Relaxed crystal structures

Hf3ZrBN3 (R3m), relaxed in r2SCAN:
{"group": "R3m", "cell": {"a": 3.263, "c": 32.038}, "sites": [["B", "3a", 0, 0, 0], ["Hf", "3a", 0, 0, 0.3761], ["N", "3a", 0, 0, 0.7521], ["Zr", "3a", 0, 0, 0.1263], ["N", "3a", 0, 0, 0.5021], ["Hf", "3a", 0, 0, 0.8743], ["N", "3a", 0, 0, 0.247], ["Hf", "3a", 0, 0, 0.6247]]}
